Relaxed crystal structures

K3In5Se8 (P422), relaxed in r2SCAN+rVV10:
{"group": "P422", "cell": {"a": 8.013, "c": 6.903}, "sites": [["K", "1a", 0, 0, 0], ["K", "1b", 0, 0, 0.5], ["K", "1c", 0.5, 0.5, 0], ["In", "1d", 0.5, 0.5, 0.5], ["In", "2e", 0.5, 0, 0], ["In", "2f", 0.5, 0, 0.5], ["Se", "8p", 0.1743, 0.3267, 0.7495]]}

InGaSeS (P-6m2), relaxed in r2SCAN+rVV10:
{"group": "P-6m2", "cell": {"a": 3.808, "c": 16.237}, "sites": [["Ga", "2g", 0, 0, 0.0749], ["Se", "2h", "1/3", "2/3", 0.1447], ["In", "2h", "1/3", "2/3", 0.4142], ["S", "2g", 0, 0, 0.3398]]}

InAl3Se4 (R3m), relaxed in r2SCAN+rVV10:
{"group": "R3m", "cell": {"a": 7.636, "c": 24.805}, "sites": [["In", "3a", 0, 0, 0.055], ["In", "3a", 0, 0, 0.9456], ["Al", "9b", 0.4962, 0.5038, 0.0525], ["Al", "9b", 0.4961, 0.5039, 0.9476], ["Se", "9b", 0.176, 0.824, 0.1023], ["Se", "9b", 0.1756, 0.8244, 0.8978], ["Se", "3a", 0, 0, 0.7607], ["Se", "3a", 0, 0, 0.5732]]}

In4Se3S (R3m), relaxed in r2SCAN+rVV10:
{"group": "R3m", "cell": {"a": 7.961, "c": 25.08}, "sites": [["In", "3a", 0, 0, 0.0555], ["In", "3a", 0, 0, 0.9446], ["In", "9b", 0.5019, 0.4981, 0.0549], ["In", "9b", 0.5019, 0.4981, 0.9437], ["Se", "9b", 0.1673, 0.8327, 0.1062], ["Se", "9b", 0.1663, 0.8337, 0.8929], ["S", "3a", 0, 0, 0.7666], ["S", "3a", 0, 0, 0.5654]]}

InGa3TeSe3 (R3m), relaxed in r2SCAN+rVV10:
{"group": "R3m", "cell": {"a": 7.825, "c": 24.635}, "sites": [["In", "3a", 0, 0, 0.0552], ["In", "3a", 0, 0, 0.9448], ["Ga", "9b", 0.4911, 0.5089, 0.0506], ["Ga", "9b", 0.4913, 0.5087, 0.9511], ["Se", "9b", 0.1759, 0.8241, 0.1007], ["Se", "9b", 0.177, 0.823, 0.9004], ["Te", "3a", 0, 0, 0.766], ["Te", "3a", 0, 0, 0.5695]]}

InGa2Se3 (Cm), relaxed in r2SCAN:
{"group": "Cm", "cell": {"a": 6.708, "b": 11.615, "c": 8.731, "beta": 104.77}, "sites": [["In", "2a", 0.054, 0, 0.162], ["In", "2a", 0.9463, 0, 0.8378], ["Ga", "4b", 0.0497, 0.3334, 0.1469], ["Ga", "4b", 0.9527, 0.3336, 0.8546], ["Se", "2a", 0.7381, 0, 0.2915], ["Se", "2a", 0.5441, 0, 0.7097], ["Se", "4b", 0.2767, 0.1796, 0.2902], ["Se", "4b", 0.085, 0.1799, 0.7108]]}

InGa2Se3 (Cmcm), relaxed in r2SCAN+rVV10:
{"group": "Cmcm", "cell": {"a": 11.557, "b": 6.672, "c": 16.311}, "sites": [["In", "8f", 0, 0.1638, 0.3337], ["Ga", "16h", 0.3341, 0.1661, 0.3254], ["Se", "8f", 0, 0.8054, 0.4016], ["Se", "16h", 0.1799, 0.3454, 0.3995]]}

InGa2Se3 (C2/m), relaxed in r2SCAN+rVV10:
{"group": "C2/m", "cell": {"a": 16.903, "b": 3.835, "c": 9.991, "beta": 101.4}, "sites": [["Ga", "4i", 0.1404, 0, 0.9312], ["Ga", "4i", 0.2481, 0, 0.8028], ["In", "4i", 0.5717, 0, 0.5946], ["Se", "4i", 0.1575, 0, 0.1804], ["Se", "4i", 0.5501, 0, 0.8524], ["Se", "4i", 0.1738, 0, 0.5657]]}
